Relaxed structures: I4/mmm In(101) on F-43m BP(111)B

4 cells of In(101) on 4 of BP(111)B, with [1-1-1] along [10-1]; the film is strained by −3.2% and −3.8% in the plane and +5.5% along its normal. The learned potential PET-MAD placed the film on the substrate, for up to three pairs of terminations. DFT then relaxed up to 6 Å on each side of the interface, with the rest of the substrate held and the rest of the film rigid, and the same atoms of each slab alone.

The interface (B36In20P36), relaxed in r2SCAN+rVV10:
92
Lattice="6.4021 0 0 -3.201 5.5444 0 0 0 50.4" pbc="T T F"
B 0.001 0.061 7.479
B -1.555 2.751 7.478
B 1.553 2.755 7.478
P 1.666 0.895 7.657
P 4.736 0.891 7.658
P 3.2 3.703 7.709
P -0.001 3.779 7.654
B 1.612 0.921 9.697
B 4.798 0.921 9.698
B 0.004 3.706 9.696
B 3.204 3.699 9.75
P 0.004 1.849 10.342
P 3.204 1.844 10.358
P -1.592 4.624 10.357
P 1.598 4.625 10.358
B 0 1.848 12.315
B 3.201 1.848 12.315
B -1.601 4.62 12.315
B 1.601 4.62 12.315
P 0 0 12.968
P 3.201 0 12.968
P -1.601 2.772 12.968
P 1.601 2.772 12.968
B 0 0 14.929
B 3.201 0 14.929
B -1.6 2.772 14.929
B 1.601 2.772 14.929
P 1.601 0.924 15.582
P 4.802 0.924 15.582
P 0 3.696 15.582
P 3.201 3.696 15.582
B 1.601 0.924 17.542
B 4.802 0.924 17.542
B 0 3.696 17.542
B 3.201 3.696 17.542
P 0 1.848 18.196
P 3.201 1.848 18.196
P -1.601 4.62 18.196
P 1.601 4.62 18.196
B 0 1.848 20.156
B 3.201 1.848 20.156
B -1.601 4.62 20.156
B 1.601 4.62 20.156
P 0 0 20.809
P 3.201 0 20.809
P -1.6 2.772 20.809
P 1.601 2.772 20.809
B 0 0 22.77
B 3.201 0 22.77
B -1.601 2.772 22.77
B 1.601 2.772 22.77
P 1.601 0.924 23.423
P 4.802 0.924 23.423
P 0 3.696 23.423
P 3.201 3.696 23.423
B 1.595 0.924 25.378
B 4.788 0.923 25.396
B 0.002 3.695 25.38
B 3.201 3.697 25.387
P -0.006 1.845 26.023
P -1.595 4.621 26.03
P 1.602 4.613 26.048
P 3.179 1.854 26.056
B -0.027 1.837 27.967
B 3.16 1.86 28.042
B -1.595 4.623 27.993
B 1.6 4.615 28.022
P 3.21 0.01 28.645
P 4.78 2.772 28.613
P -3.188 5.54 28.644
P 1.528 2.77 28.718
B 1.19 2.736 30.65
In -1.119 2.776 31.149
In 0.697 0.411 31.193
In 0.515 5.394 31.227
In 2.736 3.356 32.17
In 0.017 5.529 34.231
In 0.032 0.015 34.425
In -1.535 2.733 34.471
In 1.597 2.731 34.767
In 0.109 1.837 37.312
In 3.31 1.837 37.312
In -1.491 4.609 37.312
In 1.71 4.609 37.312
In 1.732 0.919 40.125
In 4.933 0.919 40.125
In 0.131 3.692 40.125
In 3.332 3.692 40.125
In 0.152 0.011 42.923
In 3.353 0.011 42.923
In -1.449 2.783 42.923
In 1.753 2.783 42.923

The strained slab of I4/mmm In(101) alone (In20), relaxed in r2SCAN+rVV10:
20
Lattice="6.4021 0 0 -3.201 5.5444 0 0 0 25.6" pbc="T T F"
In 1.468 0.938 7.197
In 4.675 0.933 7.192
In -0.129 3.713 7.191
In 3.073 3.704 7.199
In 3.078 0 10
In 6.28 0.009 10.002
In 1.475 2.78 10
In 4.671 2.777 10.003
In -0.078 1.863 12.798
In 3.123 1.863 12.798
In -1.679 4.635 12.798
In 1.522 4.635 12.798
In 1.545 0.946 15.611
In 4.746 0.946 15.611
In -0.056 3.718 15.611
In 3.145 3.718 15.611
In 3.166 0.037 18.409
In 6.367 0.037 18.409
In 1.565 2.809 18.409
In 4.766 2.809 18.409

The interface (B36In20P36), relaxed in r2SCAN+rVV10:
92
Lattice="6.4021 0 0 -3.201 5.5444 0 0 0 50.4" pbc="T T F"
P 1.602 4.63 6.55
B 4.812 0.741 7.921
B 0.168 3.811 7.922
B 3.041 3.795 7.923
B 1.608 0.942 8.201
P -0.006 1.873 8.407
P 3.224 1.863 8.405
P -1.597 4.618 8.399
P 1.609 4.624 8.92
B -0.007 1.842 10.51
B 3.207 1.867 10.508
B -1.594 4.613 10.495
B 1.591 4.623 10.777
P 3.176 0.03 11.212
P -1.598 2.775 11.17
P 1.596 2.757 11.219
P -3.175 5.539 11.213
B 0 0 13.169
B 3.201 0 13.169
B -1.6 2.772 13.169
B 1.601 2.772 13.169
P 1.601 0.924 13.823
P 4.802 0.924 13.823
P 0 3.696 13.823
P 3.201 3.696 13.823
B 1.601 0.924 15.783
B 4.802 0.924 15.783
B 0 3.696 15.783
B 3.201 3.696 15.783
P 0 1.848 16.436
P 3.201 1.848 16.436
P -1.601 4.62 16.436
P 1.601 4.62 16.436
B 0 1.848 18.396
B 3.201 1.848 18.396
B -1.601 4.62 18.396
B 1.601 4.62 18.396
P 0 0 19.05
P 3.201 0 19.05
P -1.6 2.772 19.05
P 1.601 2.772 19.05
B 0 0 21.01
B 3.201 0 21.01
B -1.601 2.772 21.01
B 1.601 2.772 21.01
P 1.601 0.924 21.663
P 4.802 0.924 21.663
P 0 3.696 21.663
P 3.201 3.696 21.663
B 1.601 0.924 23.624
B 4.802 0.924 23.624
B 0 3.696 23.624
B 3.201 3.696 23.624
P 0 1.848 24.277
P 3.201 1.848 24.277
P -1.601 4.62 24.277
P 1.601 4.62 24.277
B 3.202 1.847 26.149
B 0.001 1.846 26.283
B -1.601 4.62 26.282
B 1.602 4.619 26.282
P 3.202 0.042 26.901
P 1.638 2.75 26.901
P 4.766 2.75 26.901
P -3.2 5.543 26.932
B 3.203 0.696 28.748
B 2.206 2.421 28.749
B 4.198 2.42 28.747
B -3.199 5.542 28.889
P 1.545 0.888 29.685
P 4.861 0.888 29.685
P 3.203 3.76 29.685
In 1.616 0.927 32.313
In 4.788 0.927 32.312
In 3.202 3.675 32.313
In 0.002 3.69 32.641
In 1.602 0.927 35.336
In 4.806 0.919 35.333
In 3.197 3.69 35.338
In -0.013 3.701 35.585
In 3.094 0.062 38.186
In 6.295 0.062 38.186
In 1.494 2.834 38.186
In 4.695 2.834 38.186
In -0.085 1.917 40.999
In 3.116 1.917 40.999
In -1.685 4.689 40.999
In 1.516 4.689 40.999
In 1.536 1.008 43.797
In 4.737 1.008 43.797
In -0.064 3.78 43.797
In 3.137 3.78 43.797
